Relaxed structures from a DFT study of F on C's site in SiC (P63mc)

They can include metastable forms and reference structures, such as a clean host or a free molecule. Learned potentials proposed many of the starting structures, and made any amorphous part.

A periodic cell (C199FSi200, charge +3), relaxed in DD-r2SCAN (15.1% exact exchange):
400
Lattice="15.3472 0 0 -7.6736 13.2911 0 0 0 20.0951" pbc="T T T"
C -0.001 0 1.883
C 3.068 0.001 1.882
C 6.138 0.001 1.883
C 9.207 0.001 1.883
C 12.278 0 1.882
C -1.535 2.659 1.883
C 1.532 2.661 1.884
C 4.603 2.66 1.883
C 7.672 2.659 1.882
C 10.742 2.659 1.883
C -0.004 5.312 1.886
C 3.067 5.318 1.888
C 6.137 5.317 1.883
C 9.207 5.317 1.883
C 12.276 5.316 1.885
C -4.604 7.975 1.882
C -1.548 7.982 1.875
C 1.537 7.98 1.886
C 4.6 7.976 1.884
C 7.672 7.976 1.882
C -6.139 10.633 1.883
C -3.07 10.633 1.882
C 0 10.635 1.885
C 3.069 10.632 1.883
C 6.139 10.633 1.883
Si -0.009 7.094 2.143
Si -0.001 1.766 2.506
Si 3.073 1.77 2.505
Si 6.14 1.774 2.509
Si 9.205 1.774 2.509
Si 12.271 1.769 2.504
Si -1.553 4.419 2.494
Si 1.546 4.422 2.493
Si 4.612 4.426 2.509
Si 7.672 4.429 2.509
Si 10.732 4.426 2.509
Si -3.089 7.08 2.498
Si 3.082 7.083 2.493
Si 6.143 7.087 2.505
Si 9.203 7.087 2.507
Si -4.609 9.75 2.507
Si 7.674 9.748 2.509
Si -1.537 9.768 2.498
Si 1.536 9.768 2.494
Si 4.609 9.751 2.506
Si -6.139 12.404 2.509
Si -3.07 12.411 2.506
Si -0.001 12.417 2.509
Si 3.069 12.412 2.504
Si 6.139 12.405 2.509
C -0.001 1.768 4.402
C 3.074 1.773 4.399
C 6.138 1.774 4.401
C 9.206 1.774 4.401
C 12.269 1.77 4.398
C -1.544 4.429 4.396
C 1.535 4.442 4.395
C 4.599 4.434 4.402
C 7.672 4.43 4.401
C 10.744 4.431 4.401
C -3.064 7.084 4.396
C 3.059 7.083 4.395
C 6.141 7.085 4.399
C 9.207 7.085 4.399
C -4.604 9.747 4.401
C -1.528 9.744 4.396
C 4.607 9.75 4.402
C 7.675 9.746 4.401
C 1.531 9.756 4.396
C -6.138 12.404 4.401
C -3.067 12.408 4.399
C -0.001 12.404 4.401
C 3.067 12.413 4.398
C 6.138 12.406 4.402
F -0.188 7.198 4.481
Si 6.138 0.006 5.027
Si 9.206 0.008 5.028
Si 1.544 2.612 5.035
Si 13.798 2.61 5.034
Si 4.61 2.657 5.028
Si 7.672 2.659 5.026
Si 10.735 2.657 5.028
Si 3.085 5.307 5.045
Si 6.143 5.313 5.028
Si 9.202 5.314 5.027
Si 12.257 5.311 5.041
Si 4.649 7.99 5.035
Si 7.677 7.978 5.027
Si 10.716 7.983 5.029
Si 6.15 10.638 5.028
Si 9.205 10.635 5.027
Si -3.09 10.652 5.029
Si -0.006 10.654 5.041
Si 3.104 10.67 5.034
Si -4.606 13.286 5.027
Si 4.607 13.289 5.028
Si 7.675 13.279 5.028
Si -0.009 4.989 5.145
Si -1.698 8.069 5.089
Si 1.814 8.146 5.145
C 3.071 -0.001 6.907
C 6.139 0.001 6.907
C 9.208 0.001 6.907
C 12.277 0 6.907
C 1.536 2.655 6.91
C 4.605 2.658 6.907
C 7.673 2.659 6.907
C 10.742 2.658 6.907
C 13.811 2.654 6.91
C -0.001 5.321 6.916
C 3.072 5.315 6.91
C 6.139 5.316 6.907
C 9.207 5.316 6.907
C 12.275 5.314 6.909
C -4.604 7.973 6.907
C -1.527 7.97 6.904
C 1.53 7.973 6.916
C 4.608 7.976 6.91
C 7.675 7.974 6.907
C -6.138 10.632 6.908
C -3.068 10.633 6.907
C 0.001 10.637 6.909
C 3.072 10.636 6.91
C 6.14 10.633 6.909
C -7.673 13.29 6.909
Si 1.537 0.874 7.546
Si 4.605 0.886 7.543
Si 7.673 0.889 7.543
Si 10.742 0.887 7.543
Si 13.812 0.875 7.547
Si 3.078 3.535 7.548
Si 6.142 3.543 7.543
Si 9.205 3.543 7.543
Si 12.269 3.537 7.547
Si 4.616 6.2 7.548
Si 7.675 6.202 7.543
Si 10.732 6.201 7.546
Si 6.151 8.865 7.546
Si 9.204 8.863 7.544
Si -4.608 11.521 7.544
Si -1.539 11.529 7.546
Si 1.537 11.53 7.547
Si 4.614 11.525 7.547
Si 7.676 11.518 7.544
Si -0.001 3.502 7.571
Si -1.557 6.196 7.551
Si 1.556 6.19 7.551
Si -3.09 8.873 7.555
Si -0.006 8.884 7.551
Si 3.106 8.882 7.571
C 1.535 0.885 9.429
C 4.604 0.886 9.427
C 7.674 0.886 9.427
C 10.743 0.886 9.427
C 13.813 0.885 9.429
C 0 3.544 9.435
C 3.069 3.544 9.428
C 6.139 3.544 9.427
C 9.208 3.544 9.427
C 12.278 3.544 9.428
C -1.534 6.203 9.423
C 1.534 6.203 9.422
C 4.604 6.203 9.428
C 7.674 6.203 9.427
C 10.743 6.202 9.427
C -3.068 8.86 9.428
C 0 8.86 9.423
C 3.07 8.861 9.435
C 6.14 8.861 9.429
C 9.209 8.861 9.427
C -4.604 11.519 9.427
C -1.534 11.519 9.427
C 1.535 11.519 9.428
C 4.605 11.519 9.429
C 7.674 11.519 9.428
Si 3.071 0 10.054
Si 6.139 0.003 10.053
Si 9.208 0.004 10.054
Si 12.276 0.001 10.055
Si 1.54 2.653 10.058
Si 4.607 2.657 10.054
Si 7.674 2.658 10.053
Si 10.74 2.657 10.054
Si 13.806 2.654 10.058
Si -0.001 5.317 10.057
Si 3.074 5.314 10.055
Si 6.142 5.314 10.054
Si 9.206 5.315 10.053
Si 12.273 5.314 10.054
Si -1.536 7.976 10.056
Si 1.534 7.975 10.057
Si 4.611 7.972 10.058
Si 7.675 7.973 10.054
Si 10.739 7.973 10.055
Si -6.139 10.633 10.054
Si -3.07 10.637 10.055
Si 0 10.639 10.054
Si 3.07 10.641 10.058
Si 6.141 10.634 10.055
Si -7.673 13.289 10.055
C 0 0 11.933
C 3.069 0 11.933
C 6.138 0 11.932
C 9.208 0 11.932
C 12.278 0 11.933
C -1.535 2.658 11.934
C 1.534 2.658 11.934
C 4.604 2.658 11.932
C 7.673 2.659 11.932
C 10.743 2.658 11.932
C -3.069 5.317 11.931
C 0 5.317 11.931
C 3.069 5.317 11.931
C 6.139 5.317 11.932
C 9.208 5.317 11.932
C -4.604 7.975 11.932
C -1.535 7.975 11.93
C 1.534 7.975 11.931
C 4.604 7.975 11.934
C 7.674 7.975 11.933
C -6.139 10.633 11.933
C -3.07 10.633 11.932
C 0 10.633 11.931
C 3.07 10.633 11.934
C 6.139 10.633 11.933
Si 0 1.77 12.563
Si 3.071 1.771 12.563
Si 6.139 1.773 12.562
Si 9.207 1.773 12.562
Si 12.276 1.772 12.563
Si -1.536 4.43 12.562
Si 1.535 4.429 12.562
Si 4.606 4.43 12.562
Si 7.673 4.43 12.562
Si 10.741 4.43 12.561
Si -3.072 7.089 12.561
Si -0.001 7.089 12.561
Si 3.071 7.089 12.562
Si 6.14 7.088 12.563
Si 9.207 7.088 12.562
Si -4.605 9.748 12.562
Si -1.536 9.749 12.561
Si 1.535 9.749 12.561
Si 4.605 9.748 12.563
Si 7.674 9.747 12.563
Si -6.139 12.405 12.563
Si -3.07 12.406 12.562
Si 0 12.407 12.561
Si 3.069 12.407 12.563
Si 6.139 12.405 12.563
C -1.536 4.431 14.449
C 1.534 4.431 14.449
C 4.604 4.431 14.45
C 10.742 4.43 14.449
C -3.07 7.089 14.449
C -0.001 7.089 14.449
C 3.069 7.089 14.449
C -1.535 9.748 14.449
C 1.534 9.748 14.449
C -0.001 12.406 14.449
C -0.001 1.772 14.451
C 3.069 1.772 14.451
C 6.138 1.773 14.45
C 9.207 1.773 14.451
C 12.277 1.772 14.451
C 7.673 4.431 14.451
C 6.139 7.089 14.451
C 9.207 7.089 14.45
C -4.605 9.747 14.45
C 4.604 9.747 14.451
C 7.673 9.747 14.451
C -6.139 12.405 14.451
C -3.07 12.406 14.45
C 3.069 12.406 14.451
C 6.138 12.405 14.451
Si 0 0 15.07
Si 3.069 0 15.07
Si 6.138 0.001 15.069
Si 9.208 0.001 15.069
Si 12.277 0 15.07
Si 1.535 2.657 15.068
Si 4.604 2.658 15.069
Si 7.673 2.659 15.07
Si 10.742 2.658 15.069
Si 13.811 2.657 15.068
Si -0.001 5.316 15.064
Si 3.07 5.316 15.066
Si 6.139 5.317 15.069
Si 9.207 5.317 15.069
Si 12.275 5.316 15.065
Si -1.537 7.976 15.063
Si 1.535 7.976 15.064
Si 4.605 7.975 15.068
Si 7.673 7.975 15.07
Si 10.741 7.975 15.067
Si -6.14 10.634 15.07
Si -3.071 10.635 15.067
Si -0.001 10.636 15.065
Si 3.07 10.635 15.068
Si 6.139 10.634 15.07
C -0.001 0 16.956
C 3.069 0.001 16.955
C 6.138 0.001 16.955
C 9.207 0.001 16.955
C 12.277 0.001 16.956
C 1.535 2.658 16.955
C 4.603 2.659 16.955
C 7.673 2.659 16.955
C 10.742 2.659 16.955
C 13.811 2.658 16.955
C -0.001 5.316 16.953
C 3.07 5.316 16.953
C 6.138 5.317 16.955
C 9.207 5.317 16.955
C 12.275 5.316 16.952
C -1.537 7.976 16.952
C 1.535 7.976 16.953
C 4.604 7.975 16.955
C 7.672 7.975 16.955
C 10.74 7.975 16.954
C -6.14 10.633 16.956
C -3.071 10.635 16.954
C -0.001 10.636 16.952
C 3.069 10.635 16.955
C 6.138 10.633 16.956
Si 1.534 0.885 17.579
Si 4.603 0.887 17.579
Si 7.673 0.888 17.579
Si 10.742 0.887 17.579
Si 13.812 0.885 17.578
Si -0.001 3.54 17.569
Si 3.07 3.543 17.577
Si 6.139 3.544 17.579
Si 9.206 3.544 17.579
Si 12.275 3.543 17.576
Si -1.54 6.201 17.562
Si 1.537 6.201 17.563
Si 4.606 6.203 17.577
Si 7.673 6.203 17.579
Si 10.739 6.203 17.576
Si -3.076 8.865 17.567
Si -0.002 8.866 17.562
Si 3.073 8.864 17.569
Si 6.14 8.862 17.579
Si 9.206 8.862 17.578
Si -4.607 11.521 17.578
Si -1.537 11.522 17.576
Si 1.534 11.522 17.576
Si 4.605 11.521 17.578
Si 7.673 11.519 17.58
C 1.534 0.887 19.474
C 4.603 0.887 19.473
C 7.673 0.887 19.473
C 10.742 0.887 19.473
C 13.812 0.886 19.473
C -0.002 3.537 19.471
C 3.068 3.545 19.474
C 6.138 3.545 19.473
C 9.207 3.545 19.473
C 12.276 3.544 19.473
C -1.539 6.203 19.465
C 1.535 6.203 19.466
C 4.603 6.203 19.474
C 7.672 6.203 19.473
C 10.741 6.203 19.473
C -3.08 8.867 19.467
C -0.002 8.864 19.465
C 3.075 8.866 19.471
C 6.138 8.862 19.474
C 9.206 8.862 19.473
C -4.606 11.521 19.473
C -1.536 11.52 19.473
C 1.534 11.52 19.473
C 4.604 11.52 19.473
C 7.673 11.519 19.474
Si -0.003 5.304 20.033
Si -1.552 7.985 20.032
Si 1.544 7.983 20.033
Si -0.001 -0.001 20.089
Si 3.069 0.001 20.088
Si 6.138 0.005 20.088
Si 9.207 0.005 20.088
Si 12.276 0.001 20.088
Si 1.539 2.653 20.085
Si 4.607 2.658 20.088
Si 7.673 2.659 20.089
Si 10.738 2.658 20.088
Si 13.806 2.653 20.085
Si 3.076 5.313 20.082
Si 6.141 5.315 20.088
Si 9.204 5.315 20.088
Si 12.268 5.312 20.081
Si 4.61 7.974 20.085
Si 7.672 7.974 20.088
Si 10.734 7.974 20.086
Si -6.141 10.634 20.089
Si -3.073 10.641 20.086
Si -0.001 10.643 20.081
Si 3.071 10.642 20.085
Si 6.139 10.634 20.089

A periodic cell (C199FSi200, charge +1), relaxed in DD-r2SCAN (15.1% exact exchange):
400
Lattice="15.3472 0 0 -7.6736 13.2911 0 0 0 20.0951" pbc="T T T"
Si 6.135 0.001 -0.002
Si 3.067 5.319 -0.002
Si 6.135 5.319 -0.001
Si -4.607 7.978 -0.002
Si 1.533 7.976 -0.002
Si 4.601 7.976 -0.002
Si -3.07 10.634 -0.001
C 3.062 0.001 1.888
C 6.131 0.001 1.884
C 9.197 0.004 1.879
C 12.256 0.008 1.861
C 15.333 0.008 1.88
C 1.538 2.667 1.864
C 4.598 2.66 1.884
C 7.666 2.661 1.883
C 10.733 2.664 1.877
C 13.795 2.673 1.861
C -0.002 5.319 1.882
C 3.066 5.318 1.886
C 6.134 5.319 1.885
C 9.202 5.321 1.883
C 12.269 5.324 1.879
C -4.609 7.981 1.884
C -1.536 7.976 1.883
C 1.534 7.975 1.884
C 4.601 7.977 1.886
C 7.67 7.979 1.884
C -6.144 10.639 1.888
C -3.072 10.634 1.885
C -0.002 10.633 1.883
C 3.067 10.634 1.882
C 6.133 10.625 1.864
Si -0.009 1.812 2.451
Si 3.065 1.775 2.508
Si 6.133 1.773 2.511
Si 9.199 1.776 2.507
Si 12.265 1.78 2.492
Si -1.544 4.445 2.499
Si 1.533 4.433 2.511
Si 4.601 4.432 2.512
Si 7.668 4.434 2.511
Si 10.735 4.437 2.507
Si -3.073 7.096 2.509
Si -0.001 7.091 2.511
Si 3.068 7.09 2.514
Si 6.136 7.091 2.512
Si 9.204 7.093 2.511
Si -1.535 9.747 2.511
Si 1.533 9.747 2.511
Si 4.601 9.747 2.511
Si 7.669 9.749 2.508
Si -4.605 9.75 2.513
Si -6.143 12.407 2.495
Si -3.073 12.404 2.513
Si -0.008 12.405 2.509
Si 3.053 12.406 2.499
Si 6.1 12.393 2.451
C -0.021 1.82 4.332
C 6.087 12.399 4.332
C 3.061 1.768 4.403
C 6.131 1.771 4.403
C 9.198 1.775 4.399
C 12.262 1.781 4.389
C -1.546 4.448 4.392
C 1.531 4.418 4.409
C 4.601 4.428 4.404
C 7.668 4.433 4.402
C 10.735 4.438 4.399
C -3.073 7.099 4.399
C 0.002 7.086 4.403
C 3.072 7.087 4.406
C 6.139 7.092 4.404
C 9.206 7.096 4.403
C -1.532 9.746 4.402
C 1.538 9.746 4.403
C -4.609 9.759 4.405
C 4.613 9.756 4.409
C 7.673 9.756 4.403
C -6.177 12.427 4.433
C -3.083 12.403 4.405
C -0.011 12.403 4.399
C 3.049 12.406 4.392
Si 15.27 0.045 4.707
Si 3.069 0.006 5.037
Si 6.132 -0.001 5.024
Si 9.19 0.003 5.017
Si 12.236 0.01 4.993
Si 1.528 2.641 5.023
Si 4.6 2.657 5.025
Si 7.664 2.662 5.023
Si 10.724 2.669 5.018
Si 13.783 2.689 4.993
Si -0.001 5.315 5.022
Si 3.067 5.312 5.025
Si 6.135 5.319 5.023
Si 9.2 5.323 5.023
Si 12.266 5.331 5.017
Si -4.607 7.981 5.024
Si -1.532 7.974 5.023
Si 1.538 7.973 5.024
Si 4.607 7.979 5.025
Si 7.672 7.979 5.025
Si -3.064 10.63 5.026
Si 0.003 10.631 5.023
Si 3.071 10.634 5.022
Si 6.15 10.648 5.023
Si 9.203 10.63 5.037
F 14.745 0.348 6.377
C 9.188 -0.001 6.903
C 12.213 0.013 6.893
C 1.49 2.555 6.915
C 4.597 2.647 6.909
C 7.662 2.66 6.908
C 10.723 2.67 6.905
C 13.769 2.708 6.893
C -3.078 5.335 6.903
C 0.004 5.297 6.907
C 3.062 5.295 6.909
C 6.135 5.319 6.907
C 9.201 5.325 6.908
C -4.593 7.971 6.908
C -1.522 7.964 6.907
C 1.544 7.969 6.908
C 4.619 7.992 6.909
C 7.68 7.987 6.909
C -6.084 10.605 6.915
C -3.037 10.614 6.909
C 0.016 10.627 6.907
C 3.088 10.64 6.907
C 6.206 10.723 6.915
C -4.552 13.257 6.915
C -1.526 13.284 6.908
Si 4.626 0.878 7.546
Si 7.665 0.888 7.538
Si 10.688 0.899 7.537
Si 13.584 1.018 7.546
Si -0.005 3.524 7.543
Si 3.052 3.505 7.54
Si 6.13 3.546 7.538
Si 9.19 3.555 7.537
Si 12.239 3.586 7.537
Si -1.529 6.196 7.537
Si 1.536 6.194 7.537
Si 4.605 6.202 7.538
Si 7.667 6.21 7.538
Si 10.737 6.209 7.538
Si -3.053 8.847 7.54
Si 9.226 8.846 7.546
Si 0.01 8.855 7.537
Si 3.077 8.863 7.537
Si 6.164 8.896 7.54
Si -4.554 11.49 7.545
Si -1.515 11.512 7.54
Si 1.543 11.518 7.537
Si 4.619 11.533 7.543
Si 1.602 0.751 7.636
Si 7.825 11.528 7.636
C 4.615 0.88 9.434
C 7.677 0.886 9.427
C 10.742 0.888 9.424
C 13.827 0.877 9.379
C 0.006 3.535 9.428
C 3.068 3.536 9.427
C 6.137 3.544 9.427
C 9.205 3.546 9.426
C 12.276 3.544 9.424
C -1.531 6.196 9.426
C 1.537 6.198 9.425
C 4.605 6.202 9.426
C 7.673 6.205 9.427
C 10.745 6.2 9.427
C -3.061 8.854 9.429
C 0.007 8.857 9.426
C 3.074 8.861 9.425
C 6.146 8.866 9.427
C 9.219 8.855 9.434
C -4.589 11.51 9.436
C -1.524 11.515 9.429
C 1.542 11.519 9.426
C 4.615 11.519 9.428
C 1.565 0.877 9.489
C 7.697 11.497 9.489
Si -1.529 2.668 10.046
Si 7.672 2.659 10.05
Si 0.005 5.314 10.049
Si 3.071 5.313 10.047
Si 6.139 5.316 10.049
Si 9.207 5.318 10.05
Si 1.54 7.972 10.048
Si 4.608 7.975 10.047
Si 3.074 10.63 10.049
Si 4.599 13.282 10.046
Si 1.544 2.657 10.066
Si 4.607 2.654 10.052
Si 10.738 2.661 10.051
Si -3.068 5.318 10.051
Si -4.595 7.969 10.054
Si -1.527 7.97 10.05
Si 7.679 7.975 10.052
Si -6.112 10.616 10.08
Si -3.054 10.624 10.056
Si 0.008 10.628 10.05
Si 6.144 10.625 10.066
Si -7.653 13.279 10.06
Si -4.576 13.276 10.08
Si -1.525 13.286 10.054
Si 1.534 13.289 10.051
C 9.211 -0.001 11.932
C 12.284 0.002 11.924
C 15.344 0.002 11.937
C 1.537 2.658 11.943
C 4.606 2.656 11.934
C 7.674 2.658 11.932
C 10.743 2.658 11.93
C 13.814 2.652 11.924
C -3.067 5.315 11.932
C 0.003 5.313 11.931
C 3.072 5.313 11.93
C 6.14 5.316 11.932
C 9.209 5.317 11.932
C -4.599 7.972 11.936
C -1.529 7.971 11.933
C 1.539 7.972 11.931
C 4.608 7.974 11.93
C 7.677 7.975 11.934
C -3.061 10.628 11.938
C 0.006 10.63 11.933
C 3.074 10.632 11.931
C 6.14 10.631 11.943
C -1.53 13.288 11.936
C -6.127 10.627 11.951
C -4.593 13.283 11.951
Si 0.002 1.772 12.566
Si 3.074 1.77 12.569
Si 6.141 1.77 12.563
Si 9.208 1.772 12.561
Si 12.277 1.773 12.559
Si -1.533 4.43 12.558
Si 1.538 4.431 12.565
Si 4.606 4.429 12.562
Si 7.674 4.43 12.561
Si 10.743 4.431 12.561
Si -3.065 7.087 12.564
Si 0.004 7.086 12.561
Si 3.073 7.086 12.559
Si 6.141 7.088 12.562
Si 9.211 7.088 12.563
Si -4.593 9.742 12.573
Si -1.527 9.743 12.564
Si 1.539 9.744 12.561
Si 4.605 9.744 12.565
Si 7.678 9.744 12.569
Si -6.134 12.403 12.569
Si -3.06 12.398 12.573
Si 0.004 12.402 12.564
Si 3.071 12.404 12.558
Si 6.14 12.403 12.566
C 9.208 1.772 14.449
C 12.277 1.772 14.446
C -1.534 4.429 14.447
C 10.743 4.431 14.449
C 0.002 7.088 14.45
C 3.071 7.088 14.448
C 1.537 9.746 14.45
C 3.071 12.405 14.447
C -0.001 1.773 14.452
C 3.071 1.771 14.455
C 6.139 1.771 14.452
C 1.536 4.431 14.452
C 4.605 4.43 14.451
C 7.674 4.43 14.45
C -3.067 7.088 14.451
C 6.14 7.088 14.451
C 9.21 7.089 14.452
C -4.6 9.745 14.458
C -1.531 9.745 14.453
C 4.604 9.745 14.452
C 7.675 9.746 14.455
C -6.139 12.405 14.455
C -3.066 12.402 14.458
C 0.002 12.403 14.451
C 6.138 12.405 14.452
Si -0.001 0 15.072
Si 3.072 -0.001 15.074
Si 6.141 -0.001 15.075
Si 9.208 0 15.069
Si 12.277 0.001 15.069
Si -1.536 2.659 15.069
Si 1.536 2.659 15.072
Si 4.606 2.658 15.073
Si 7.673 2.658 15.071
Si 10.742 2.659 15.068
Si -3.069 5.317 15.069
Si 0.001 5.317 15.07
Si 3.071 5.317 15.071
Si 6.139 5.316 15.072
Si 9.208 5.317 15.071
Si -4.602 7.973 15.075
Si -1.533 7.974 15.073
Si 1.536 7.974 15.07
Si 4.604 7.973 15.071
Si 7.675 7.974 15.073
Si -6.137 10.632 15.074
Si -3.065 10.631 15.077
Si 0.002 10.632 15.073
Si 3.07 10.632 15.07
Si 6.139 10.632 15.072
C -0.002 0.001 16.955
C 3.069 0 16.957
C 6.138 0 16.958
C 9.206 0 16.953
C 12.275 0.002 16.952
C 1.534 2.659 16.955
C 4.604 2.658 16.956
C 7.672 2.659 16.955
C 10.74 2.66 16.95
C 13.81 2.66 16.952
C -3.071 5.319 16.953
C -0.001 5.318 16.953
C 3.069 5.318 16.954
C 6.138 5.317 16.956
C 9.207 5.318 16.955
C -4.605 7.975 16.958
C -1.535 7.975 16.956
C 1.534 7.975 16.954
C 4.603 7.975 16.954
C 7.673 7.975 16.956
C -6.139 10.634 16.957
C -3.069 10.633 16.96
C 0 10.633 16.956
C 3.068 10.634 16.953
C 6.138 10.633 16.955
Si 1.534 0.887 17.58
Si 4.603 0.887 17.584
Si 7.671 0.888 17.582
Si 10.738 0.889 17.576
Si 13.809 0.888 17.577
Si -0.002 3.547 17.578
Si 3.07 3.547 17.58
Si 6.137 3.546 17.583
Si 9.205 3.546 17.581
Si 12.273 3.547 17.576
Si -1.536 6.204 17.582
Si 1.534 6.203 17.582
Si 4.603 6.203 17.583
Si 7.672 6.203 17.583
Si 10.741 6.204 17.582
Si -3.07 8.861 17.585
Si 0 8.861 17.583
Si 3.068 8.861 17.582
Si 6.137 8.859 17.58
Si 9.207 8.861 17.584
Si -4.604 11.519 17.584
Si -1.535 11.519 17.585
Si 1.533 11.52 17.582
Si 4.601 11.519 17.578
Si 7.672 11.519 17.58
C 1.532 0.888 19.471
C 4.6 0.887 19.476
C 7.668 0.889 19.473
C 10.734 0.891 19.465
C 13.806 0.89 19.467
C -0.003 3.547 19.467
C 3.07 3.548 19.468
C 6.135 3.546 19.474
C 9.202 3.548 19.471
C 12.269 3.55 19.465
C -1.538 6.204 19.473
C 1.533 6.204 19.473
C 4.601 6.204 19.475
C 7.67 6.205 19.474
C 10.738 6.206 19.473
C -3.071 8.862 19.475
C -0.001 8.862 19.474
C 3.067 8.862 19.473
C 6.136 8.859 19.468
C 9.205 8.864 19.476
C -4.606 11.52 19.476
C -1.537 11.52 19.475
C 1.532 11.521 19.473
C 4.6 11.52 19.467
C 7.67 11.521 19.471
Si 3.066 0.001 20.091
Si 9.201 0.003 20.089
Si 12.265 0.005 20.074
Si 15.342 0.003 20.078
Si 1.536 2.665 20.078
Si 4.601 2.661 20.092
Si 7.668 2.661 20.092
Si 10.735 2.663 20.086
Si 13.802 2.667 20.074
Si -0.002 5.319 20.09
Si 9.204 5.32 20.092
Si 12.272 5.321 20.089
Si -1.536 7.976 20.093
Si 7.67 7.976 20.092
Si -6.141 10.636 20.091
Si -0.002 10.633 20.093
Si 3.066 10.633 20.09
Si 6.134 10.628 20.078
